Relaxed structures from a DFT study of SnCl4 adsorbed on Si(100)-(2×1), with one H on each dimer atom

They can include metastable forms and reference structures, such as a clean host or a free molecule. Learned potentials proposed many of the starting structures, and made any amorphous part.

A slab (Cl4H24Si56Sn), relaxed in r2SCAN+rVV10 with the first 32 atoms held:
85
Lattice="10.8715 0 0 0 10.8715 0 0 0 31" pbc="T T F"
H 0.806 0.806 5.006
H 6.239 0.804 5
H 1.912 1.912 5.006
H 7.35 1.914 5
H 3.524 3.524 5.006
H 8.957 3.522 5
H 4.63 4.63 5.006
H 10.068 4.632 5
H 0.804 6.239 5
H 6.242 6.242 5.006
H 7.348 7.348 5.006
H 1.914 7.35 5
H 3.522 8.957 5
H 8.959 8.959 5.006
H 4.632 10.068 5
H 10.066 10.066 5.006
Si 0 0 5.928
Si 5.436 0 5.928
Si 2.718 2.718 5.928
Si 8.154 2.718 5.928
Si 0 5.436 5.928
Si 5.436 5.436 5.928
Si 2.718 8.154 5.928
Si 8.154 8.154 5.928
Si 4.077 1.359 7.287
Si 9.513 1.359 7.287
Si 1.359 4.077 7.287
Si 6.795 4.077 7.287
Si 4.077 6.795 7.287
Si 9.513 6.795 7.287
Si 1.359 9.513 7.287
Si 6.795 9.513 7.287
Si 8.131 0.024 8.644
Si 5.46 2.696 8.643
Si 10.847 2.743 8.644
Si 8.179 5.411 8.644
Si 2.694 5.458 8.644
Si 0.023 8.13 8.643
Si 5.415 8.175 8.643
Si 2.74 10.85 8.643
Si 1.357 1.362 9.918
Si 4.077 4.077 9.917
Si 6.798 6.792 9.918
Si 9.513 9.513 9.918
Si 6.801 1.366 10.084
Si 9.513 4.077 10.089
Si 1.353 6.79 10.084
Si 4.077 9.513 10.079
Si 10.868 0.003 11.233
Si 2.715 2.722 11.233
Si 5.44 5.433 11.233
Si 8.158 8.15 11.233
Si 5.44 0.004 11.473
Si 8.157 2.722 11.497
Si 10.868 5.434 11.496
Si 2.714 8.15 11.473
Si 9.589 1.281 12.738
Si 4.006 1.435 12.712
Si 1.438 4.002 12.738
Si 6.718 4.156 12.74
Si 4.148 6.719 12.711
Si 9.434 6.872 12.74
Si 6.871 9.442 12.711
Si 1.284 9.584 12.712
Si 2.232 0.487 13.93
Si 0.535 2.185 13.933
Si 4.923 3.221 13.942
Si 3.234 4.932 13.943
Si 7.619 5.971 13.943
Si 5.922 7.668 13.928
Si 10.369 8.668 13.942
Si 8.658 10.356 13.943
H 2.605 0.114 15.326
H 5.269 2.835 15.34
H 2.889 5.317 15.341
H 5.545 8.045 15.323
H 10.755 8.322 15.34
H 8.273 10.701 15.341
H 0.204 2.516 15.351
H 7.948 5.643 15.36
Cl 8.147 2.72 16.206
Cl 0.001 5.445 16.213
Sn 9.632 3.957 17.455
Cl 0.181 2.531 18.562
Cl 8.416 5.166 18.984

A slab (Cl4H24Si56Sn), relaxed in r2SCAN+rVV10 with the first 32 atoms held:
85
Lattice="10.8715 0 0 0 10.8715 0 0 0 31" pbc="T T F"
H 0.806 0.806 5.006
H 6.239 0.804 5
H 1.912 1.912 5.006
H 7.35 1.914 5
H 3.524 3.524 5.006
H 8.957 3.522 5
H 4.63 4.63 5.006
H 10.068 4.632 5
H 0.804 6.239 5
H 6.242 6.242 5.006
H 7.348 7.348 5.006
H 1.914 7.35 5
H 3.522 8.957 5
H 8.959 8.959 5.006
H 4.632 10.068 5
H 10.066 10.066 5.006
Si 0 0 5.928
Si 5.436 0 5.928
Si 2.718 2.718 5.928
Si 8.154 2.718 5.928
Si 0 5.436 5.928
Si 5.436 5.436 5.928
Si 2.718 8.154 5.928
Si 8.154 8.154 5.928
Si 4.077 1.359 7.287
Si 9.513 1.359 7.287
Si 1.359 4.077 7.287
Si 6.795 4.077 7.287
Si 4.077 6.795 7.287
Si 9.513 6.795 7.287
Si 1.359 9.513 7.287
Si 6.795 9.513 7.287
Si 8.132 0.022 8.643
Si 5.457 2.697 8.643
Si 10.849 2.742 8.643
Si 8.178 5.414 8.643
Si 2.693 5.461 8.644
Si 0.025 8.129 8.644
Si 5.412 8.176 8.643
Si 2.74 10.848 8.644
Si 1.359 1.359 9.918
Si 4.074 4.08 9.918
Si 6.795 6.795 9.918
Si 9.515 9.51 9.918
Si 6.795 1.359 10.079
Si 9.519 4.083 10.084
Si 1.359 6.795 10.09
Si 4.071 9.507 10.084
Si 2.715 2.722 11.233
Si 5.432 5.44 11.233
Si 8.158 8.15 11.233
Si 0.004 10.868 11.233
Si 8.158 2.722 11.472
Si 0.004 5.439 11.497
Si 2.715 8.15 11.497
Si 5.432 10.868 11.472
Si 9.588 1.289 12.711
Si 4.001 1.43 12.711
Si 1.437 4 12.739
Si 6.724 4.153 12.711
Si 4.154 6.717 12.74
Si 9.435 6.872 12.739
Si 6.865 9.437 12.711
Si 1.282 9.591 12.739
Si 2.214 0.516 13.942
Si 0.503 2.204 13.941
Si 4.951 3.203 13.928
Si 3.253 4.9 13.941
Si 7.639 5.939 13.942
Si 5.951 7.65 13.941
Si 10.336 8.689 13.937
Si 8.639 10.386 13.928
H 2.6 0.173 15.341
H 0.117 2.549 15.34
H 5.327 2.827 15.323
H 7.983 5.553 15.34
H 5.608 8.037 15.34
H 8.264 10.761 15.324
H 2.926 5.226 15.359
H 10.663 8.361 15.356
Cl 10.867 5.429 16.193
Cl 2.725 8.157 16.169
Sn 1.32 6.844 17.433
Cl 10.833 8.218 18.674
Cl 2.616 5.564 18.833

A slab (Cl4H24Si56Sn), relaxed in r2SCAN+rVV10 with the first 32 atoms held:
85
Lattice="10.8715 0 0 0 10.8715 0 0 0 31" pbc="T T F"
H 0.806 0.806 5.006
H 6.239 0.804 5
H 1.912 1.912 5.006
H 7.35 1.914 5
H 3.524 3.524 5.006
H 8.957 3.522 5
H 4.63 4.63 5.006
H 10.068 4.632 5
H 0.804 6.239 5
H 6.242 6.242 5.006
H 7.348 7.348 5.006
H 1.914 7.35 5
H 3.522 8.957 5
H 8.959 8.959 5.006
H 4.632 10.068 5
H 10.066 10.066 5.006
Si 0 0 5.928
Si 5.436 0 5.928
Si 2.718 2.718 5.928
Si 8.154 2.718 5.928
Si 0 5.436 5.928
Si 5.436 5.436 5.928
Si 2.718 8.154 5.928
Si 8.154 8.154 5.928
Si 4.077 1.359 7.287
Si 9.513 1.359 7.287
Si 1.359 4.077 7.287
Si 6.795 4.077 7.287
Si 4.077 6.795 7.287
Si 9.513 6.795 7.287
Si 1.359 9.513 7.287
Si 6.795 9.513 7.287
Si 8.133 0.024 8.644
Si 5.459 2.696 8.644
Si 10.849 2.74 8.643
Si 8.176 5.412 8.643
Si 2.695 5.461 8.643
Si 0.025 8.131 8.644
Si 5.411 8.177 8.642
Si 2.741 10.847 8.644
Si 1.358 1.357 9.917
Si 4.078 4.081 9.916
Si 6.79 6.793 9.915
Si 9.516 9.514 9.919
Si 6.796 1.359 10.083
Si 9.513 4.075 10.082
Si 1.362 6.797 10.086
Si 4.074 9.509 10.085
Si 2.717 2.72 11.225
Si 5.433 5.438 11.239
Si 8.149 8.153 11.223
Si 0.004 10.87 11.242
Si 8.155 2.717 11.485
Si 0.003 5.434 11.479
Si 2.719 8.152 11.496
Si 5.434 10.87 11.479
Si 9.589 1.284 12.73
Si 4 1.437 12.711
Si 1.436 3.998 12.721
Si 6.721 4.153 12.725
Si 4.152 6.715 12.742
Si 9.431 6.866 12.709
Si 6.868 9.434 12.717
Si 1.29 9.593 12.742
Si 2.218 0.523 13.947
Si 0.507 2.216 13.947
Si 4.933 3.216 13.938
Si 3.227 4.913 13.947
Si 7.652 5.941 13.943
Si 5.952 7.645 13.947
Si 10.347 8.663 13.917
Si 8.648 10.366 13.941
H 2.63 0.179 15.337
H 0.133 2.604 15.34
H 5.307 2.831 15.331
H 2.845 5.257 15.347
H 8.04 5.567 15.336
H 5.598 8.03 15.345
H 10.693 8.241 15.306
H 8.262 10.731 15.336
Cl 2.734 8.123 16.366
Cl 0.078 10.696 17.245
Sn 1.056 8.696 17.832
Cl 10.362 7.02 17.968
Cl 2.004 8.96 19.91

A slab (Cl4H24Si56Sn), relaxed in r2SCAN+rVV10 with the first 32 atoms held:
85
Lattice="10.8715 0 0 0 10.8715 0 0 0 31" pbc="T T F"
H 0.806 0.806 5.006
H 6.239 0.804 5
H 1.912 1.912 5.006
H 7.35 1.914 5
H 3.524 3.524 5.006
H 8.957 3.522 5
H 4.63 4.63 5.006
H 10.068 4.632 5
H 0.804 6.239 5
H 6.242 6.242 5.006
H 7.348 7.348 5.006
H 1.914 7.35 5
H 3.522 8.957 5
H 8.959 8.959 5.006
H 4.632 10.068 5
H 10.066 10.066 5.006
Si 0 0 5.928
Si 5.436 0 5.928
Si 2.718 2.718 5.928
Si 8.154 2.718 5.928
Si 0 5.436 5.928
Si 5.436 5.436 5.928
Si 2.718 8.154 5.928
Si 8.154 8.154 5.928
Si 4.077 1.359 7.287
Si 9.513 1.359 7.287
Si 1.359 4.077 7.287
Si 6.795 4.077 7.287
Si 4.077 6.795 7.287
Si 9.513 6.795 7.287
Si 1.359 9.513 7.287
Si 6.795 9.513 7.287
Si 2.728 0.005 8.638
Si 8.135 0.023 8.643
Si 5.462 2.695 8.647
Si 10.861 2.737 8.647
Si 8.162 5.418 8.646
Si 2.691 5.463 8.648
Si 0.026 8.128 8.645
Si 5.421 8.152 8.636
Si 4.076 4.08 9.92
Si 9.519 9.514 9.917
Si 1.377 1.39 9.964
Si 6.77 6.767 9.959
Si 4.073 9.511 10.01
Si 6.804 1.363 10.084
Si 9.51 4.076 10.056
Si 1.355 6.792 10.095
Si 0.004 0.007 11.24
Si 8.156 8.143 11.223
Si 2.759 2.76 11.301
Si 5.397 5.395 11.303
Si 2.723 8.207 11.435
Si 5.434 10.821 11.413
Si 8.175 2.731 11.479
Si 10.845 5.419 11.478
Si 4.013 1.34 12.681
Si 9.601 1.291 12.733
Si 4.157 6.814 12.703
Si 9.419 6.863 12.726
Si 6.881 9.441 12.694
Si 1.278 9.588 12.727
Si 1.397 3.999 12.771
Si 6.744 4.142 12.768
Si 2.507 5.716 13.948
Si 10.348 8.659 13.935
Si 8.659 10.367 13.929
Si 2.226 0.478 13.967
Si 0.517 2.184 13.994
Si 5.558 2.506 13.983
Si 7.638 5.961 13.989
Si 5.952 7.691 13.957
H 1.433 6.756 14.05
H 6.59 1.541 14.454
H 2.629 0.093 15.348
H 5.549 8.127 15.321
H 10.695 8.292 15.334
H 8.272 10.726 15.323
H 0.133 2.552 15.386
H 8.035 5.601 15.379
Cl 4.577 3.072 15.728
Sn 3.015 5.872 16.479
Cl 2.224 8.019 17.018
Cl 5.16 5.99 17.389
Cl 1.83 4.384 17.823
